Relaxed structures: RbVN2

One point defect at a time was put into RbVN2: N vacancy; V vacancy. The perfect cell has 32 atoms. Its lattice was held, and the atoms relaxed.

RbVN2 (Fd-3m), relaxed in r2SCAN (our DFT code):
{"group": "Fd-3m", "origin": 2, "cell": {"a": 8.242}, "sites": [["N", "16c", 0, 0, 0], ["Rb", "8b", 0.125, 0.125, 0.625], ["V", "8a", 0.125, 0.125, 0.125]]}

RbVN2 (Fd-3m), relaxed in BEEF-vdW (VASP):
{"group": "Fd-3m", "origin": 2, "cell": {"a": 8.347}, "sites": [["N", "16c", 0, 0, 0], ["Rb", "8b", 0.125, 0.125, 0.625], ["V", "8a", 0.125, 0.125, 0.125]]}

RbVN2 (Fd-3m), relaxed in r2SCAN+D3(BJ) (our DFT code):
{"group": "Fd-3m", "origin": 2, "cell": {"a": 8.217}, "sites": [["N", "16c", 0, 0, 0], ["Rb", "8b", 0.125, 0.125, 0.625], ["V", "8a", 0.125, 0.125, 0.125]]}

A neutral N vacancy in RbVN2 (Fd-3m), 32-atom cell, spin-polarized, relaxed in r2SCAN (our DFT code):
{"group": "R-3m", "cell": {"a": 11.655, "c": 14.275}, "sites": [["N", "9d", 0, 0.5, 0.5], ["N", "18f", 0, 0.2478, 0], ["N", "18h", 0.0836, 0.1673, 0.6551], ["Rb", "6c", 0, 0, 0.1218], ["Rb", "18h", 0.0073, 0.5036, 0.8764], ["V", "6c", 0, 0, 0.3815], ["V", "18h", 0.0003, 0.5002, 0.3738]]}

A neutral N vacancy in RbVN2 (Fd-3m), 32-atom cell, spin-polarized, relaxed in PBEsol (our DFT code):
{"group": "R-3m", "cell": {"a": 11.633, "c": 14.247}, "sites": [["N", "9d", 0, 0.5, 0.5], ["N", "18f", 0, 0.2478, 0], ["N", "18h", 0.0835, 0.1671, 0.655], ["Rb", "6c", 0, 0, 0.1212], ["Rb", "18h", 0.0072, 0.5036, 0.8764], ["V", "6c", 0, 0, 0.3823], ["V", "18h", 0.0006, 0.5003, 0.3738]]}

A neutral N vacancy in RbVN2 (Fd-3m), 32-atom cell, spin-polarized, relaxed in BEEF-vdW (VASP):
{"group": "R-3m", "cell": {"a": 11.804, "c": 14.457}, "sites": [["N", "9d", 0, 0.5, 0.5], ["N", "18f", 0, 0.2479, 0], ["N", "18h", 0.0837, 0.1673, 0.6564], ["Rb", "6c", 0, 0, 0.1225], ["Rb", "18h", 0.0061, 0.5031, 0.8763], ["V", "6c", 0, 0, 0.3792], ["V", "18h", 0.0001, 0.5, 0.626]]}

A neutral N vacancy in RbVN2 (Fd-3m), 32-atom cell, spin-polarized, relaxed in r2SCAN+D3(BJ) (our DFT code):
{"group": "R-3m", "cell": {"a": 11.62, "c": 14.232}, "sites": [["N", "9d", 0, 0.5, 0.5], ["N", "18f", 0, 0.2477, 0], ["N", "18h", 0.0837, 0.1674, 0.6539], ["Rb", "6c", 0, 0, 0.1218], ["Rb", "18h", 0.0073, 0.5037, 0.8764], ["V", "6c", 0, 0, 0.3831], ["V", "18h", 0.0007, 0.5003, 0.3736]]}

A neutral V vacancy in RbVN2 (Fd-3m), 32-atom cell, spin-polarized, relaxed in r2SCAN (our DFT code):
{"group": "P-43m", "cell": {"a": 8.242}, "sites": [["N", "4e", 0.1344, 0.1344, 0.1344], ["N", "12i", 0.1214, 0.3756, 0.3756], ["Rb", "1b", 0.5, 0.5, 0.5], ["Rb", "3d", 0, 0, 0.5], ["Rb", "4e", 0.2114, 0.2114, 0.7886], ["V", "3c", 0, 0.5, 0.5], ["V", "4e", 0.2511, 0.2511, 0.2511]]}

A neutral V vacancy in RbVN2 (Fd-3m), 32-atom cell, spin-polarized, relaxed in PBEsol (our DFT code) (doubtful):
{"group": "P-43m", "cell": {"a": 8.226}, "sites": [["N", "4e", 0.1328, 0.1328, 0.1328], ["N", "12i", 0.1212, 0.3751, 0.3751], ["Rb", "1b", 0.5, 0.5, 0.5], ["Rb", "3d", 0, 0, 0.5], ["Rb", "4e", 0.2071, 0.2071, 0.7929], ["V", "3c", 0, 0.5, 0.5], ["V", "4e", 0.2501, 0.2501, 0.2501]]}

A neutral V vacancy in RbVN2 (Fd-3m), 32-atom cell, spin-polarized, relaxed in BEEF-vdW (VASP) (doubtful):
{"group": "P-43m", "cell": {"a": 8.347}, "sites": [["N", "4e", 0.1365, 0.1365, 0.1365], ["N", "12i", 0.1228, 0.3768, 0.3768], ["Rb", "1b", 0.5, 0.5, 0.5], ["Rb", "3d", 0, 0, 0.5], ["Rb", "4e", 0.2137, 0.2137, 0.7863], ["V", "3c", 0, 0.5, 0.5], ["V", "4e", 0.2526, 0.2526, 0.2526]]}

A neutral V vacancy in RbVN2 (Fd-3m), 32-atom cell, spin-polarized, relaxed in r2SCAN+D3(BJ) (our DFT code):
{"group": "P-43m", "cell": {"a": 8.217}, "sites": [["N", "4e", 0.1329, 0.1329, 0.1329], ["N", "12i", 0.1212, 0.3752, 0.3752], ["Rb", "1b", 0.5, 0.5, 0.5], ["Rb", "3d", 0, 0, 0.5], ["Rb", "4e", 0.2132, 0.2132, 0.7868], ["V", "3c", 0, 0.5, 0.5], ["V", "4e", 0.2501, 0.2501, 0.2501]]}
